Relaxed structures: amorphous Si0.7La0.3O1.35N0.34 on 4H-SiC

The learned potential PET-MAD made the insulator by melting and quenching. DFT then relaxed each cell, the stacks only partly.

A periodic stack with two interfaces, and hydrogen caps where the channel is cut (C120H24La12N16O62Si148), relaxed in r2SCAN:
382
Lattice="9.2284 5.328 0 -9.2284 5.328 0 0 0 46.7227" pbc="T T T"
Si -6.13 5.331 -0.001
Si 3.064 5.296 0.012
Si 9.2 5.343 0
Si -4.613 7.931 0.001
Si 1.529 2.637 0.056
Si -1.53 2.665 0.092
Si 0.016 5.319 0.098
Si 1.543 7.942 0.051
C 1.528 9.755 0.536
C -3.089 1.788 0.607
C -4.608 4.448 0.64
C -1.544 4.448 0.608
C 4.595 4.4 0.602
C 7.659 4.459 0.56
C -3.052 7.109 0.614
C 3.095 7.089 0.635
C -0.006 1.759 0.693
C 1.542 4.416 0.661
C -6.166 7.094 0.653
C -0.008 7.101 0.656
Si -3.08 1.778 2.513
Si -4.611 4.443 2.511
Si -1.545 4.447 2.519
Si 1.544 4.434 2.538
Si 4.61 4.428 2.509
Si 7.681 4.443 2.489
Si -6.152 7.102 2.526
Si -3.069 7.104 2.496
Si -0.007 7.104 2.527
Si 3.082 7.101 2.52
Si 1.538 9.766 2.498
Si -0.001 1.769 2.55
C -1.538 0.888 3.142
C 1.538 0.888 3.142
C -6.152 3.552 3.142
C -3.076 3.552 3.142
C 0 3.552 3.142
C 3.076 3.552 3.142
C 6.152 3.552 3.142
C -4.614 6.216 3.142
C -1.538 6.216 3.142
C 1.538 6.216 3.142
C 4.614 6.216 3.142
C 0 8.88 3.142
Si -1.538 0.888 5.036
Si 1.538 0.888 5.036
Si -6.152 3.552 5.036
Si -3.076 3.552 5.036
Si 0 3.552 5.036
Si 3.076 3.552 5.036
Si 6.152 3.552 5.036
Si -4.614 6.216 5.036
Si -1.538 6.216 5.036
Si 1.538 6.216 5.036
Si 4.614 6.216 5.036
Si 0 8.88 5.036
C -3.076 1.776 5.666
C 0 1.776 5.666
C 3.076 1.776 5.666
C -7.69 4.44 5.666
C -4.614 4.44 5.666
C -1.538 4.44 5.666
C 1.538 4.44 5.666
C 4.614 4.44 5.666
C 7.69 4.44 5.666
C -3.076 7.104 5.666
C 0 7.104 5.666
C 3.076 7.104 5.666
Si -3.076 1.776 7.554
Si 0 1.776 7.554
Si 3.076 1.776 7.554
Si -7.69 4.44 7.554
Si -4.614 4.44 7.554
Si -1.538 4.44 7.554
Si 1.538 4.44 7.554
Si 4.614 4.44 7.554
Si 7.69 4.44 7.554
Si -3.076 7.104 7.554
Si 0 7.104 7.554
Si 3.076 7.104 7.554
C 0 0 8.178
C -4.614 2.664 8.178
C -1.538 2.664 8.178
C 1.538 2.664 8.178
C 4.614 2.664 8.178
C -6.152 5.328 8.178
C -3.076 5.328 8.178
C 0 5.328 8.178
C 3.076 5.328 8.178
C 6.152 5.328 8.178
C -1.538 7.992 8.178
C 1.538 7.992 8.178
Si 0 0 10.071
Si -4.614 2.664 10.071
Si -1.538 2.664 10.071
Si 1.538 2.664 10.071
Si 4.614 2.664 10.071
Si -6.152 5.328 10.071
Si -3.076 5.328 10.071
Si 0 5.328 10.071
Si 3.076 5.328 10.071
Si 6.152 5.328 10.071
Si -1.538 7.992 10.071
Si 1.538 7.992 10.071
C -3.076 1.776 10.702
C 0 1.776 10.702
C 3.076 1.776 10.702
C -7.69 4.44 10.702
C -4.614 4.44 10.702
C -1.538 4.44 10.702
C 1.538 4.44 10.702
C 4.614 4.44 10.702
C 7.69 4.44 10.702
C -3.076 7.104 10.702
C 0 7.104 10.702
C 3.076 7.104 10.702
H -3.076 1.776 11.772
H 0 1.776 11.772
H 3.076 1.776 11.772
H -7.69 4.44 11.772
H -4.614 4.44 11.772
H -1.538 4.44 11.772
H 1.538 4.44 11.772
H 4.614 4.44 11.772
H 7.69 4.44 11.772
H -3.076 7.104 11.772
H 0 7.104 11.772
H 3.076 7.104 11.772
H -3.076 1.776 15.632
H 0 1.776 15.632
H 3.076 1.776 15.632
H -7.69 4.44 15.632
H -4.614 4.44 15.632
H -1.538 4.44 15.632
H 1.538 4.44 15.632
H 4.614 4.44 15.632
H 7.69 4.44 15.632
H -3.076 7.104 15.632
H 0 7.104 15.632
H 3.076 7.104 15.632
C -3.076 1.776 16.702
C 0 1.776 16.702
C 3.076 1.776 16.702
C -7.69 4.44 16.702
C -4.614 4.44 16.702
C -1.538 4.44 16.702
C 1.538 4.44 16.702
C 4.614 4.44 16.702
C 7.69 4.44 16.702
C -3.076 7.104 16.702
C 0 7.104 16.702
C 3.076 7.104 16.702
Si 0 0 17.333
Si -4.614 2.664 17.333
Si -1.538 2.664 17.333
Si 1.538 2.664 17.333
Si 4.614 2.664 17.333
Si -6.152 5.328 17.333
Si -3.076 5.328 17.333
Si 0 5.328 17.333
Si 3.076 5.328 17.333
Si 6.152 5.328 17.333
Si -1.538 7.992 17.333
Si 1.538 7.992 17.333
C 0 0 19.227
C -4.614 2.664 19.227
C -1.538 2.664 19.227
C 1.538 2.664 19.227
C 4.614 2.664 19.227
C -6.152 5.328 19.227
C -3.076 5.328 19.227
C 0 5.328 19.227
C 3.076 5.328 19.227
C 6.152 5.328 19.227
C -1.538 7.992 19.227
C 1.538 7.992 19.227
Si -3.076 1.776 19.85
Si 0 1.776 19.85
Si 3.076 1.776 19.85
Si -7.69 4.44 19.85
Si -4.614 4.44 19.85
Si -1.538 4.44 19.85
Si 1.538 4.44 19.85
Si 4.614 4.44 19.85
Si 7.69 4.44 19.85
Si -3.076 7.104 19.85
Si 0 7.104 19.85
Si 3.076 7.104 19.85
C -3.076 1.776 21.738
C 0 1.776 21.738
C 3.076 1.776 21.738
C -7.69 4.44 21.738
C -4.614 4.44 21.738
C -1.538 4.44 21.738
C 1.538 4.44 21.738
C 4.614 4.44 21.738
C 7.69 4.44 21.738
C -3.076 7.104 21.738
C 0 7.104 21.738
C 3.076 7.104 21.738
Si -1.538 0.888 22.369
Si 1.538 0.888 22.369
Si -6.152 3.552 22.369
Si -3.076 3.552 22.369
Si 0 3.552 22.369
Si 3.076 3.552 22.369
Si 6.152 3.552 22.369
Si -4.614 6.216 22.369
Si -1.538 6.216 22.369
Si 1.538 6.216 22.369
Si 4.614 6.216 22.369
Si 0 8.88 22.369
C -1.538 0.888 24.262
C 1.538 0.888 24.262
C -6.152 3.552 24.262
C -3.076 3.552 24.262
C 0 3.552 24.262
C 3.076 3.552 24.262
C 6.152 3.552 24.262
C -4.614 6.216 24.262
C -1.538 6.216 24.262
C 1.538 6.216 24.262
C 4.614 6.216 24.262
C 0 8.88 24.262
Si 1.547 4.452 24.85
Si -3.078 1.778 24.888
Si -0.01 1.77 24.868
Si -4.616 4.442 24.907
Si -1.541 4.435 24.885
Si 4.613 4.44 24.926
Si -6.144 7.096 24.88
Si -3.077 7.104 24.904
Si -0.004 7.104 24.88
Si 3.089 7.104 24.944
Si -1.529 9.768 24.9
Si 1.524 9.765 24.897
C -3.067 1.784 26.746
C -0.006 1.772 26.731
C 1.56 4.468 26.693
C -1.539 4.431 26.767
C 4.615 4.435 26.848
C -4.622 4.457 26.813
C -6.148 7.082 26.768
C -3.079 7.111 26.787
C -0.015 7.093 26.75
C -1.514 9.769 26.778
C 1.501 9.756 26.791
C 3.106 7.12 26.913
Si 1.534 2.678 27.221
Si 0.005 5.318 27.281
Si -1.525 2.648 27.396
Si -6.2 5.302 27.363
Si 6.189 5.338 27.4
Si -3.059 5.352 27.439
Si -1.542 7.997 27.421
Si 1.487 7.974 27.439
Si -0.013 0.033 27.451
Si -4.529 2.697 27.475
Si 3.074 5.313 27.517
Si -4.613 7.967 27.451
O 1.493 2.853 28.821
O -6.425 5.219 29.045
O 0.16 5.203 28.96
O -1.525 7.945 29.036
N -1.605 2.574 29.142
N -2.966 5.253 29.144
N 6.372 5.414 29.076
O -4.631 7.885 29.094
O 1.319 7.941 29.051
N -0.021 0.288 29.23
O -4.268 2.868 29.152
N 2.885 5.167 29.277
Si 1.433 4.298 29.546
Si -2.709 3.708 29.815
Si -1.608 0.954 29.872
Si -7.759 5.5 30.045
La 5.052 4.377 30.529
La 2.884 7.734 30.615
La -0.858 6.688 30.659
O 2.206 1.507 30.798
La -4.636 6.083 30.77
O 0.791 3.757 30.966
O 1.531 9.732 31.221
O -2.159 4.148 31.295
O -4.739 3.874 31.544
N 7.218 6.23 31.518
O -3.039 7.65 31.582
Si 1.625 2.628 31.841
O 1.552 6.231 31.812
O 2.78 3.749 32.376
O -0.89 8.355 32.851
Si 1.904 5.153 32.956
Si -2.475 8.257 33.007
N 0.889 1.855 33.088
Si -4.591 3.406 33.086
O 5.961 4.38 33.133
Si 6.584 5.949 33.068
La -1.17 3.17 33.297
O -5.36 6.455 33.388
N 5.282 7.111 33.42
La 0.791 10.052 33.492
O 0.629 4.569 33.705
O -3.554 4.547 33.789
N 3.11 8.453 33.757
O 3.008 5.631 34.045
O -2.933 7.184 34.149
Si -4.087 6.03 34.248
O 7.745 6.094 34.203
Si 3.764 7.026 34.464
La 2.355 2.479 34.872
O -7.958 5.865 35.517
O -1.032 3.322 35.844
O -4.467 5.955 35.85
O 3.911 7.049 36.058
O 0.81 5.275 36.388
O -1.869 5.81 36.411
Si -0.738 4.688 36.638
La -0.423 1.048 36.765
O -1.472 9.636 36.849
Si -3.337 6.129 37.003
O 1.726 2.899 37.129
O -3.371 7.673 37.443
Si 1.355 4.357 37.68
Si -2.492 8.998 37.869
La 2.907 7.497 38.014
O -3.607 4.965 38.163
N -0.336 4.371 38.322
O 5.656 4.792 38.344
N 2.375 5.177 38.718
O -1.67 8.474 39.203
O 0.324 0.759 39.342
O 1.69 9.049 39.315
O 4.571 6.939 39.413
Si 5.066 5.456 39.714
Si -3.374 4.96 39.773
Si -0.412 4.835 39.95
O -3.277 6.528 40.105
Si 2.386 4.429 40.217
Si -8.103 4.92 40.183
O -1.985 4.213 40.357
Si -1.99 7.454 40.378
N 4.035 4.233 40.61
O -4.601 4.405 40.624
O -0.735 6.407 40.556
N 0.857 4.155 40.847
La -1.192 1.518 40.924
N 6.238 5.397 40.98
O -6.865 5.574 41.136
O 0.037 9.941 41.408
Si 5.456 4.081 41.68
Si -5.549 4.971 41.821
O -2.515 8.22 41.751
O -5.803 3.673 42.801
O -4.803 6.078 42.8
O -3.156 3.194 42.87
O -0.243 2.118 42.966
O 0.911 6.452 43.007
O 4.318 6.551 43.07
O 4.852 4.041 43.175
La -0.02 8.645 43.27
Si -4.588 2.762 43.448
La -1.507 4.569 43.368
Si 4.467 5.306 44.093
Si 1.513 6.137 44.438
Si -4.607 6.162 44.428
Si -0.003 1.835 44.496
N -3.157 5.409 44.933
O -0.046 0.253 45.026
N 2.963 5.322 44.967
O -1.355 8.084 45.032
O 1.336 2.511 45.137
O -4.663 2.778 45.081
O -5.952 5.436 45.093
O 5.765 5.444 45.091
O -4.667 7.673 45.098
O 1.544 7.678 45.125
O -1.299 2.655 45.166
O 0.22 5.329 45.163
Si -3.075 5.345 46.647
Si -1.527 7.998 46.635
Si -4.622 2.7 46.705
Si 6.085 5.342 46.702
